Relaxed surfaces of Sr2Ga2O5 (Pbca)

Miller indices refer to the conventional cell with roughly a = 9.7 Å, b = 10.8 Å, c = 10.1 Å. A slab's termination, or an adsorbate's site, needn't be the most stable one. Unless it was free, the lattice is the bulk crystal's, which may come from another functional.

A (100) slab (32 Ga, 80 O and 32 Sr atoms), relaxed in r2SCAN:
144
Lattice="9.9836 0 0 0 10.7096 0 0 0 34.7124" pbc="T T F"
Sr 2.347 2.341 7.887
Sr 7.339 3.014 7.887
O 4.955 1.992 8.07
O 9.947 3.363 8.07
O 8.784 6.275 8.279
O 3.793 9.79 8.279
Ga 4.986 0.332 8.788
Ga 9.978 5.023 8.788
O 1.292 0.602 8.999
O 6.284 4.753 8.999
O 1.441 5.962 9.337
O 6.433 10.103 9.337
Ga 7.533 5.881 9.622
Ga 2.542 10.183 9.622
Sr 4.829 7.935 9.878
Sr 9.821 8.129 9.878
O 7.515 2.072 10.094
O 2.524 3.283 10.094
Sr 9.963 2.128 10.222
Sr 4.972 3.227 10.222
O 7.196 7.464 10.361
O 2.204 8.601 10.361
Ga 7.314 0.315 10.625
O 3.926 0.548 10.63
O 8.918 4.806 10.63
Ga 2.322 5.04 10.625
O 3.928 5.841 11.134
O 8.92 10.223 11.134
O 6.409 0.531 12.233
O 1.417 4.824 12.233
Ga 9.673 5.468 12.257
Ga 4.681 10.596 12.257
O 9.78 7.29 12.374
O 4.788 8.775 12.374
Sr 2.413 7.739 12.531
Sr 7.405 8.326 12.531
Sr 2.467 2.463 12.562
Sr 7.458 2.892 12.562
O 9.895 1.871 12.687
O 4.903 3.484 12.687
Ga 9.685 0.041 12.769
Ga 4.694 5.314 12.769
O 6.308 6.092 13.083
O 1.317 9.972 13.083
O 3.79 0.637 13.748
O 8.782 4.717 13.748
O 3.642 6.039 14.122
O 8.634 10.026 14.122
Ga 7.382 5.681 14.554
Ga 2.391 10.383 14.554
O 7.379 2.077 14.858
O 2.388 3.278 14.858
Sr 0.074 7.985 14.854
Sr 5.066 8.079 14.854
Sr 4.971 2.583 15.025
Sr 9.963 2.771 15.025
O 7.686 7.407 15.049
O 2.694 8.657 15.049
Ga 7.675 0.335 15.319
Ga 2.684 5.02 15.319
O 1.469 0.681 15.8
O 6.46 4.673 15.8
O 1.217 5.97 15.992
O 6.209 10.095 15.992
O 8.753 0.74 16.81
O 3.762 4.615 16.81
Ga 5.383 5.402 17.156
Ga 0.391 10.662 17.156
O 5.162 7.218 17.256
Sr 2.572 7.794 17.343
Sr 7.564 8.271 17.343
O 0.17 8.847 17.256
Sr 2.572 2.439 17.37
Sr 7.564 2.916 17.37
O 5.162 1.863 17.456
O 0.17 3.492 17.456
Ga 5.383 0.048 17.556
Ga 0.391 5.307 17.556
O 8.753 6.095 17.902
O 3.762 9.97 17.902
O 1.217 0.615 18.721
O 6.209 4.74 18.721
O 1.469 6.036 18.913
O 6.46 10.028 18.913
Ga 7.675 5.69 19.394
Ga 2.684 10.375 19.394
O 7.686 2.052 19.664
O 2.694 3.302 19.664
Sr 4.971 7.938 19.688
Sr 9.963 8.126 19.688
Sr 0.074 2.63 19.859
Sr 5.066 2.724 19.859
O 7.379 7.431 19.854
O 2.388 8.633 19.854
Ga 7.382 0.326 20.159
Ga 2.391 5.028 20.159
O 3.642 0.684 20.59
O 8.634 4.671 20.59
O 3.79 5.992 20.965
O 8.782 10.072 20.965
O 6.308 0.738 21.63
O 1.317 4.617 21.63
Ga 9.685 5.395 21.943
Ga 4.694 10.669 21.943
O 9.895 7.226 22.025
O 4.903 8.839 22.025
Sr 2.413 2.384 22.181
Sr 7.405 2.971 22.181
Sr 2.467 7.818 22.151
Sr 7.458 8.246 22.151
O 9.78 1.935 22.338
O 4.788 3.42 22.338
Ga 9.673 0.114 22.455
Ga 4.681 5.241 22.455
O 6.409 5.886 22.479
O 1.417 10.179 22.479
O 3.928 0.486 23.578
O 8.92 4.868 23.578
Ga 7.314 5.67 24.088
O 3.926 5.903 24.082
O 8.918 10.161 24.082
Ga 2.322 10.395 24.088
O 7.196 2.109 24.352
O 2.204 3.246 24.352
Sr 9.963 7.482 24.49
Sr 4.972 8.582 24.49
O 7.515 7.426 24.618
O 2.524 8.638 24.618
Sr 4.829 2.58 24.834
Sr 9.821 2.774 24.834
Ga 7.533 0.526 25.09
Ga 2.542 4.829 25.09
O 1.441 0.607 25.375
O 6.433 4.748 25.375
O 1.292 5.957 25.713
O 6.284 10.108 25.713
Ga 4.986 5.687 25.925
Ga 9.978 10.378 25.925
O 8.784 0.92 26.433
O 3.793 4.435 26.433
O 4.955 7.346 26.643
O 9.947 8.718 26.643
Sr 2.347 7.696 26.825
Sr 7.339 8.369 26.825

A (100) slab (32 Ga, 80 O and 32 Sr atoms), relaxed in r2SCAN:
144
Lattice="9.9836 0 0 0 10.7096 0 0 0 34.8904" pbc="T T F"
O 7.538 2.174 7.782
O 2.546 3.18 7.782
Sr 0.152 2.218 7.887
Sr 5.143 3.137 7.887
O 1.256 0.448 8.841
O 6.248 4.907 8.841
Ga 7.259 0.868 8.982
Ga 2.268 4.487 8.982
O 1.477 6.119 9.111
O 6.468 9.946 9.111
O 5.651 1.679 9.976
O 0.66 3.676 9.976
O 8.759 1.108 10.07
O 3.767 4.247 10.07
Sr 7.492 7.968 10.131
Sr 2.5 8.096 10.131
Sr 2.683 1.843 10.202
Sr 7.675 3.512 10.202
Ga 5.176 5.489 10.186
Ga 0.184 10.575 10.186
O 4.841 7.259 10.365
O 9.833 8.806 10.365
Ga 0.422 5.479 10.544
Ga 5.414 10.585 10.544
O 8.626 5.742 10.729
O 3.634 10.322 10.729
O 1.157 0.428 11.775
O 6.149 4.927 11.775
O 1.278 6.098 12.037
O 6.27 9.966 12.037
Ga 7.72 5.711 12.426
Ga 2.728 10.354 12.426
Sr 9.902 2.384 12.585
Sr 4.91 2.971 12.585
O 7.381 2.156 12.658
O 2.39 3.199 12.658
O 7.536 7.479 12.713
Sr 5.007 7.704 12.744
Sr 0.015 8.36 12.744
O 2.544 8.585 12.713
Ga 7.194 0.403 13.151
Ga 2.203 4.952 13.151
O 3.744 0.708 13.513
O 8.736 4.647 13.513
O 3.762 5.816 13.728
O 8.754 10.248 13.728
O 6.364 0.565 14.833
O 1.372 4.789 14.833
Ga 9.656 5.473 14.925
Ga 4.664 10.592 14.925
Sr 2.448 2.333 15.046
Sr 7.44 3.022 15.046
O 9.804 7.298 15.029
O 4.813 8.766 15.029
O 9.837 1.967 15.082
O 4.845 3.388 15.082
Sr 2.432 7.646 15.091
Sr 7.424 8.418 15.091
Ga 9.65 0.147 15.259
Ga 4.658 5.208 15.259
O 6.363 5.902 15.331
O 1.371 10.162 15.331
O 3.777 0.497 16.467
O 8.769 4.858 16.467
O 3.748 6.014 16.688
O 8.74 10.051 16.688
Ga 7.201 5.73 17.01
Ga 2.209 10.334 17.01
O 7.563 2.129 17.42
Sr 5.063 2.403 17.405
Sr 0.071 2.952 17.405
O 2.572 3.226 17.42
O 7.412 7.484 17.47
Sr 9.912 7.758 17.486
Sr 4.921 8.306 17.486
O 2.42 8.58 17.47
Ga 7.775 0.376 17.881
Ga 2.783 4.979 17.881
O 1.244 0.659 18.203
O 6.236 4.696 18.203
O 1.214 5.851 18.424
O 6.206 10.213 18.424
O 8.612 0.548 19.56
O 3.62 4.807 19.56
Ga 5.326 5.502 19.631
Ga 0.334 10.563 19.631
Sr 2.56 2.292 19.8
Sr 7.552 3.063 19.8
O 5.138 7.322 19.808
Sr 2.544 7.687 19.844
Sr 7.536 8.377 19.844
O 0.146 8.743 19.808
O 5.171 1.944 19.861
O 0.179 3.411 19.861
Ga 5.319 0.118 19.965
Ga 0.327 5.237 19.965
O 8.612 5.92 20.057
O 3.62 10.144 20.057
O 1.229 0.461 21.162
O 6.221 4.894 21.162
O 1.247 6.063 21.377
O 6.239 10.001 21.377
Ga 7.781 5.757 21.739
Ga 2.789 10.307 21.739
Sr 9.969 2.35 22.146
Sr 4.977 3.005 22.146
O 7.44 2.124 22.177
O 2.448 3.23 22.177
O 7.594 7.511 22.232
O 2.602 8.554 22.232
Sr 5.073 7.739 22.305
Sr 0.082 8.325 22.305
Ga 7.256 0.356 22.464
Ga 2.264 4.999 22.464
O 3.714 0.744 22.853
O 8.705 4.611 22.853
O 3.834 5.783 23.116
O 8.826 10.281 23.116
O 6.349 0.387 24.161
O 1.358 4.968 24.161
Ga 4.57 0.125 24.347
Ga 9.561 5.23 24.347
O 0.151 1.904 24.525
O 5.143 3.451 24.525
Ga 9.799 0.134 24.705
Ga 4.808 5.22 24.705
Sr 2.309 7.198 24.688
Sr 7.3 8.867 24.688
Sr 7.483 2.613 24.759
Sr 2.492 2.742 24.759
O 6.216 6.463 24.82
O 1.224 9.602 24.82
O 9.324 7.034 24.914
O 4.332 9.031 24.914
O 3.515 0.764 25.779
O 8.507 4.591 25.779
Ga 7.716 6.222 25.909
Ga 2.724 9.842 25.909
O 3.736 5.803 26.05
O 8.727 10.262 26.05
Sr 4.84 7.573 27.003
Sr 9.832 8.492 27.003
O 7.437 7.529 27.109
O 2.446 8.535 27.109

A (001) slab (32 Ga, 80 O and 32 Sr atoms), relaxed in r2SCAN with the first 84 atoms held:
144
Lattice="9.6441 0 0 0 10.7096 0 0 0 35.4512" pbc="T T F"
O 0.101 3.293 12.573
Ga 4.456 5.031 12.592
O 4.721 8.648 12.573
Ga 0.366 10.385 12.592
Sr 2.423 2.435 12.692
Sr 2.399 7.79 12.692
Sr 7.245 2.435 12.776
Sr 7.221 7.79 12.776
O 4.923 3.293 12.895
Ga 9.278 5.031 12.875
O 9.543 8.648 12.895
Ga 5.188 10.385 12.875
O 3.953 0.663 13.823
O 0.869 6.018 13.823
O 7.78 4.63 13.95
O 6.686 9.985 13.95
O 1.047 0.646 14.04
O 3.775 6.001 14.04
Ga 2.245 5.304 14.889
Ga 2.577 10.658 14.889
O 2.347 3.488 15.098
O 2.475 8.843 15.098
Sr 9.586 2.661 15.176
Sr 4.88 8.016 15.176
Sr 4.764 2.694 15.284
Sr 0.058 8.049 15.284
O 7.169 1.867 15.362
O 7.297 7.222 15.362
Ga 7.067 0.051 15.571
Ga 7.399 5.406 15.571
O 5.869 4.708 16.42
O 8.597 10.063 16.42
O 2.958 0.725 16.51
O 1.864 6.08 16.51
O 8.775 4.692 16.636
O 5.691 10.047 16.636
Ga 4.456 0.324 17.584
O 0.101 2.062 17.565
Ga 0.366 5.679 17.584
O 4.721 7.417 17.565
Sr 2.423 2.92 17.684
Sr 2.399 8.275 17.684
Sr 7.245 2.92 17.768
Sr 7.221 8.275 17.768
Ga 9.278 0.324 17.867
O 4.923 2.062 17.887
Ga 5.188 5.679 17.867
O 9.543 7.417 17.887
O 3.953 4.692 18.815
O 0.869 10.047 18.815
O 7.78 0.725 18.941
O 6.686 6.08 18.941
O 1.047 4.708 19.031
O 3.775 10.063 19.031
Ga 2.245 0.051 19.881
Ga 2.577 5.406 19.881
O 2.347 1.867 20.089
O 2.475 7.222 20.089
Sr 9.586 2.694 20.168
Sr 4.88 8.049 20.168
Sr 4.764 2.661 20.275
Sr 0.058 8.016 20.275
O 7.169 3.488 20.354
O 7.297 8.843 20.354
Ga 7.067 5.304 20.562
Ga 7.399 10.658 20.562
O 5.869 0.646 21.411
O 8.597 6.001 21.411
O 2.958 4.63 21.502
O 1.864 9.985 21.502
O 8.775 0.663 21.628
O 5.691 6.018 21.628
O 0.101 3.293 22.556
Ga 4.456 5.031 22.576
O 4.721 8.648 22.556
Ga 0.366 10.385 22.576
Sr 2.423 2.435 22.675
Sr 2.399 7.79 22.675
Sr 7.245 2.435 22.759
Sr 7.221 7.79 22.759
O 4.923 3.293 22.878
Ga 9.278 5.031 22.859
O 9.543 8.648 22.878
Ga 5.188 10.385 22.859
O 4.782 3.606 7.83
O 0.04 8.961 7.83
Sr 2.467 2.982 8.016
Sr 2.355 8.337 8.016
Ga 5.178 5.216 8.394
Ga 9.288 10.571 8.394
O 1.045 0.975 8.658
O 3.777 6.33 8.658
O 7.763 0.605 8.996
O 1.155 4.625 9.016
O 6.703 5.96 8.996
O 3.667 9.979 9.016
Sr 5.463 1.884 9.489
Sr 9.003 7.238 9.489
Ga 2.497 0.343 9.937
Ga 2.325 5.698 9.937
O 3.079 2.069 10.107
O 1.743 7.424 10.107
Sr 9.456 2.795 10.195
Sr 5.01 8.15 10.195
O 7.115 3.372 10.471
O 7.351 8.727 10.471
Ga 6.957 5.143 10.714
Ga 7.509 10.498 10.714
O 5.929 0.497 11.393
O 8.537 5.852 11.393
O 2.928 5.032 11.505
O 1.894 10.387 11.505
O 8.794 0.702 11.642
O 5.672 6.057 11.642
O 3.972 0.702 23.809
O 0.85 6.057 23.809
O 7.751 5.032 23.946
O 6.716 10.387 23.946
O 1.107 0.497 24.058
O 3.715 5.852 24.058
Ga 2.135 5.143 24.737
Ga 2.687 10.498 24.737
O 2.293 3.372 24.98
O 2.529 8.727 24.98
O 7.901 2.069 25.344
Sr 4.634 2.795 25.256
O 6.565 7.424 25.344
Sr 0.188 8.15 25.256
Ga 7.319 0.343 25.515
Ga 7.147 5.698 25.515
Sr 0.641 1.884 25.962
Sr 4.181 7.238 25.962
O 5.977 4.625 26.435
O 8.489 9.979 26.435
O 2.941 0.605 26.455
O 1.881 5.96 26.455
O 5.867 0.975 26.794
O 8.599 6.33 26.794
Ga 0.356 5.216 27.058
Ga 4.466 10.571 27.058
Sr 7.289 2.982 27.435
Sr 7.177 8.337 27.435
O 9.604 3.606 27.621
O 4.862 8.961 27.621

A (010) slab (16 Ga, 40 O and 16 Sr atoms), relaxed in r2SCAN with the first 28 atoms held:
72
Lattice="9.6441 0 0 0 9.9836 0 0 0 26.5942" pbc="T T F"
O 8.597 1.19 11.266
O 5.691 1.407 11.283
O 0.869 3.585 11.283
O 3.775 3.802 11.266
O 1.864 6.272 11.345
O 6.686 8.704 11.345
O 7.297 5.124 12.486
O 2.475 9.851 12.486
O 4.721 7.327 12.681
O 9.543 7.649 12.681
Sr 2.399 2.454 13.055
Sr 7.221 2.538 13.055
Sr 0.058 0.054 13.281
Sr 4.88 4.938 13.281
Sr 0.058 5.046 13.314
Sr 4.88 9.93 13.314
Sr 2.399 7.446 13.539
Sr 7.221 7.53 13.539
O 4.721 2.335 13.913
O 9.543 2.657 13.913
O 7.297 0.132 14.108
O 2.475 4.86 14.108
O 1.864 1.28 15.249
O 6.686 3.712 15.249
O 8.597 6.182 15.328
O 5.691 6.398 15.312
O 0.869 8.577 15.312
O 3.775 8.794 15.328
Sr 2.284 2.442 8.111
Sr 7.106 2.549 8.111
O 9.636 1.883 8.552
O 4.814 3.109 8.552
Sr 4.288 5.598 8.636
Sr 9.11 9.377 8.636
O 7.03 0.353 8.768
O 2.208 4.639 8.768
O 8.744 6.651 9.898
O 3.922 8.324 9.898
O 3.024 1.247 9.952
O 7.846 3.745 9.952
O 5.903 6.116 10.111
O 1.081 8.859 10.111
Ga 4.486 2.38 10.265
Ga 9.308 2.612 10.265
Ga 6.995 0.338 10.593
Ga 2.173 4.653 10.593
Ga 7.541 5.452 10.658
Ga 2.719 9.523 10.658
Ga 0.412 7.341 10.951
Ga 5.234 7.635 10.951
Ga 0.412 2.349 15.643
Ga 5.234 2.643 15.643
Ga 7.541 0.461 15.936
Ga 2.719 4.531 15.936
Ga 6.995 5.33 16.001
Ga 2.173 9.645 16.001
Ga 4.486 7.372 16.329
Ga 9.308 7.604 16.329
O 5.903 1.125 16.483
O 1.081 3.867 16.483
O 3.024 6.238 16.643
O 7.846 8.737 16.643
O 8.744 1.66 16.696
O 3.922 3.332 16.696
O 7.03 5.345 17.826
O 2.208 9.631 17.826
Sr 4.288 0.607 17.958
Sr 9.11 4.385 17.958
O 9.636 6.875 18.043
O 4.814 8.1 18.043
Sr 2.284 7.434 18.483
Sr 7.106 7.541 18.483

A (101) slab (32 Ga, 80 O and 32 Sr atoms), relaxed in r2SCAN with the first 54 atoms held:
144
Lattice="10.7096 0 0 0 13.8809 0 0 0 30.2642" pbc="T T F"
Ga 0.051 8.486 12.02
O 4.63 0.374 12.16
O 9.985 1.135 12.947
O 0.663 11.906 13.046
Sr 8.016 10.289 13.319
O 6.001 11.874 13.325
Sr 8.016 3.271 13.394
Sr 2.694 3.429 13.402
Sr 2.92 6.782 13.418
Sr 8.275 6.799 13.436
Sr 2.435 13.783 13.36
Sr 7.79 13.8 13.378
O 4.708 8.707 13.471
Sr 2.694 10.292 13.477
O 0.725 5.566 13.849
O 10.047 8.675 13.75
O 6.08 6.326 14.636
Ga 10.385 1.402 14.77
Ga 10.658 12.096 14.776
O 3.293 1.601 14.947
O 0.663 2.942 15
O 6.001 3.222 14.978
Ga 5.679 8.139 14.967
O 8.843 12.017 14.995
Ga 5.304 12.326 15.015
O 7.417 8.682 15.093
O 3.488 12.105 15.086
Ga 10.658 4.665 15.25
O 8.843 4.886 15.178
O 2.062 8.31 15.171
O 6.018 0.168 15.264
O 8.648 1.51 15.317
O 3.488 4.974 15.27
Ga 0.324 8.852 15.297
O 0.646 13.769 15.286
Ga 5.031 1.708 15.494
Ga 5.304 4.895 15.488
O 0.725 10.665 15.628
O 6.08 11.425 16.415
O 4.692 8.316 16.514
Sr 8.049 6.699 16.787
O 10.063 8.284 16.793
Sr 2.92 10.192 16.828
Sr 8.275 10.209 16.846
Sr 2.435 3.192 16.887
Sr 7.79 3.208 16.904
O 0.646 5.117 16.94
Sr 2.661 6.702 16.945
Sr 8.049 13.562 16.862
Sr 2.661 13.72 16.87
O 6.018 5.085 17.218
O 4.63 1.976 17.317
O 9.985 2.736 18.104
Ga 5.406 8.505 18.244
O 5.633 13.423 7.346
O 5.908 10.445 8.09
Ga 5.044 12.057 8.39
Ga 5.956 0.866 8.455
O 6.032 7.548 8.548
O 3.148 8.662 8.545
O 7.592 1.482 8.559
O 3.542 5.325 8.593
O 3.283 12.094 8.638
Ga 5.153 5.988 8.668
Ga 4.88 9.053 8.688
O 4.663 1.609 9.542
O 6.388 4.917 9.486
Sr 9.038 13.748 9.613
O 10.36 1.762 9.858
Sr 8.3 3.215 9.908
Sr 2.942 3.406 9.891
Sr 2.32 6.962 9.886
Sr 2.25 10.478 9.907
Sr 2.436 13.785 9.961
Sr 7.958 6.847 10.085
Sr 7.289 10.522 10.12
O 0.45 12.405 10.063
O 5.932 12.516 10.133
O 4.962 9.551 10.556
O 9.976 9.835 11.061
Ga 5.413 1.765 11.299
Ga 5.726 4.991 11.322
O 4.719 6.58 11.348
O 2.005 5.083 11.43
O 10.14 6.801 11.367
Ga 10.352 11.661 11.504
O 7.202 1.812 11.609
Ga 0.117 2.058 11.582
O 8.584 12.178 11.603
O 1.941 1.835 11.694
O 4.701 3.511 11.704
O 7.256 8.404 11.747
O 3.252 11.939 11.74
O 10.011 3.77 11.827
Ga 5.399 8.293 11.785
O 1.868 8.512 11.847
Ga 5.007 12.468 11.753
O 7.434 5.167 11.901
Ga 0.303 5.268 12.059
Ga 5.658 11.723 18.205
O 7.223 8.479 18.417
O 2.079 11.824 18.363
O 4.656 13.222 18.437
Ga 10.362 4.523 18.511
O 8.607 5.053 18.524
O 1.902 8.587 18.517
Ga 0.044 8.698 18.479
O 7.296 1.276 18.57
O 10.055 13.48 18.56
Ga 5.472 1.052 18.682
O 1.848 1.298 18.655
O 3.229 4.813 18.661
Ga 4.997 5.33 18.76
O 7.36 11.909 18.834
O 4.785 10.19 18.897
O 10.073 10.411 18.916
Ga 0.371 12 18.942
Ga 0.058 1.345 18.965
O 4.622 7.156 19.203
O 10.317 7.44 19.708
O 0.578 4.476 20.131
Sr 1.934 6.469 20.144
O 5.805 4.586 20.201
Sr 2.603 10.145 20.179
Sr 7.791 3.206 20.303
O 5.005 1.349 20.406
Sr 7.605 6.513 20.357
Sr 7.675 10.029 20.378
Sr 8.297 13.585 20.373
Sr 2.945 13.776 20.356
O 10.017 1.501 20.722
Sr 3.683 3.244 20.651
O 1.033 12.074 20.778
O 8.638 4.897 21.626
Ga 10.235 7.938 21.576
Ga 10.508 11.003 21.596
O 2.237 1.628 21.705
O 8.503 8.329 21.719
O 0.678 9.443 21.716
O 8.897 11.666 21.671
Ga 0.601 2.244 21.809
Ga 10.398 4.935 21.874
O 0.553 6.546 22.174
O 0.278 3.568 22.918
